Relaxed structures: P63/mmc NbSe2(0001) on I4/mmm SnF4(001)

5 cells of NbSe2(0001) on 3 of SnF4(001), with [1-100] along [110]; the film is strained by −0.5% and −4.3% in the plane and +1.7% along its normal. The learned potential PET-MAD placed the film on the substrate, for up to three pairs of terminations. DFT then relaxed up to 6 Å on each side of the interface, with the rest of the substrate held and the rest of the film rigid, and the same atoms of each slab alone.

The interface (60 F, 10 Nb, 20 Se and 15 Sn atoms), relaxed in r2SCAN+rVV10:
105
Lattice="4.0647 4.0647 0 -8.1294 4.0647 0 0 0 44.8" pbc="T T F"
F -4.076 4.065 6.726
F -0.011 4.065 6.726
F 4.053 4.065 6.726
F -0.002 2.03 8.588
F -6.101 4.061 8.588
Sn -4.068 4.061 8.603
F -2.037 4.061 8.588
Sn -0.004 4.061 8.603
F 2.028 4.061 8.588
Sn 4.061 4.061 8.603
F -4.066 6.095 8.588
F -0.002 6.095 8.588
F -0.004 0.003 10.493
F -4.069 4.067 10.493
F -0.004 4.067 10.493
F -2.034 2.034 10.626
F 2.03 2.034 10.626
F -2.034 6.099 10.626
F -4.065 2.032 12.517
Sn -2.032 2.032 12.517
F 0 2.032 12.517
Sn 2.032 2.032 12.517
F -6.097 4.065 12.517
F -2.032 4.065 12.517
F 2.032 4.065 12.517
F -4.065 6.097 12.517
Sn -2.032 6.097 12.517
F 0 0 14.42
F -2.032 2.032 14.417
F 2.032 2.032 14.417
F -4.065 4.065 14.42
F 0 4.065 14.42
F -2.032 6.097 14.417
Sn 0 0 16.32
F -4.065 2.032 16.32
F 0 2.032 16.32
F -6.097 4.065 16.32
Sn -4.065 4.065 16.32
F -2.032 4.065 16.32
Sn 0 4.065 16.32
F 2.032 4.065 16.32
F -4.065 6.097 16.32
F 0 0 18.221
F -2.032 2.032 18.223
F 2.032 2.032 18.223
F -4.065 4.065 18.221
F 0 4.065 18.221
F -2.032 6.097 18.223
F -4.065 2.032 20.123
Sn -2.032 2.032 20.123
F 0 2.032 20.123
Sn 2.032 2.032 20.123
F -6.097 4.065 20.123
F -2.032 4.065 20.123
F 2.032 4.065 20.123
F -4.065 6.097 20.123
Sn -2.032 6.097 20.123
F -2.032 2.032 22.021
F 2.032 2.033 22.021
F -4.049 4.082 22.034
F -0.005 4.062 22.026
F -2.029 6.101 22.021
F -4.068 8.124 22.027
Sn 0.005 0.005 23.912
Sn -4.062 4.067 23.921
Sn 0.005 4.07 23.912
F -4.054 2.035 23.95
F -0.01 2.04 23.971
F -6.094 4.075 23.95
F -2.03 4.074 24.001
F 2.039 4.055 23.973
F -4.056 6.1 24.002
F 0.03 0.03 25.793
F -4.106 4.023 25.802
F 0.027 4.093 25.793
Se -6.267 4.287 28.427
Se 0.245 5.904 28.425
Se -0.579 2.657 28.453
Se 2.679 3.463 28.455
Se -2.988 5.115 28.463
Nb -0.024 0.8 30.14
Nb -2.501 3.21 30.141
Nb 0.825 4.017 30.143
Nb -4.885 5.601 30.141
Nb -1.579 6.525 30.145
Se -0.579 2.664 31.82
Se 2.687 3.465 31.817
Se -6.271 4.288 31.844
Se -2.995 5.111 31.811
Se 0.244 5.902 31.847
Se -1.99 1.263 34.843
Se 1.262 2.076 34.843
Se -4.428 3.702 34.843
Se -1.176 4.514 34.843
Se -3.615 6.953 34.843
Nb -0.105 0.709 36.52
Nb -2.544 3.148 36.52
Nb 0.707 3.961 36.52
Nb -4.983 5.587 36.52
Nb -1.731 6.4 36.52
Se -1.991 1.265 38.221
Se 1.261 2.078 38.221
Se -4.43 3.704 38.221
Se -1.178 4.517 38.221
Se -3.617 6.955 38.221

The strained slab of P63/mmc NbSe2(0001) alone (10 Nb and 20 Se atoms), relaxed in r2SCAN+rVV10:
30
Lattice="4.0647 4.0647 0 -8.1294 4.0647 0 0 0 23.04" pbc="T T F"
Se -0.555 2.669 6.641
Se 2.697 3.481 6.64
Se -6.247 4.295 6.638
Se -2.993 5.108 6.642
Se 0.257 5.919 6.638
Nb 0.004 0.792 8.34
Nb -2.437 3.226 8.34
Nb 0.823 4.042 8.34
Nb -4.871 5.663 8.34
Nb -1.616 6.485 8.34
Se -0.556 2.67 10.022
Se 2.697 3.481 10.022
Se -6.247 4.295 10.024
Se -2.993 5.108 10.021
Se 0.257 5.919 10.024
Se -1.952 1.267 12.992
Se 1.3 2.08 12.992
Se -4.391 3.706 12.992
Se -1.139 4.519 12.992
Se -3.578 6.957 12.992
Nb -0.068 0.714 14.669
Nb -2.507 3.152 14.669
Nb 0.745 3.965 14.669
Nb -4.945 5.591 14.669
Nb -1.694 6.404 14.669
Se -1.953 1.269 16.37
Se 1.298 2.082 16.37
Se -4.392 3.708 16.37
Se -1.14 4.521 16.37
Se -3.579 6.96 16.37
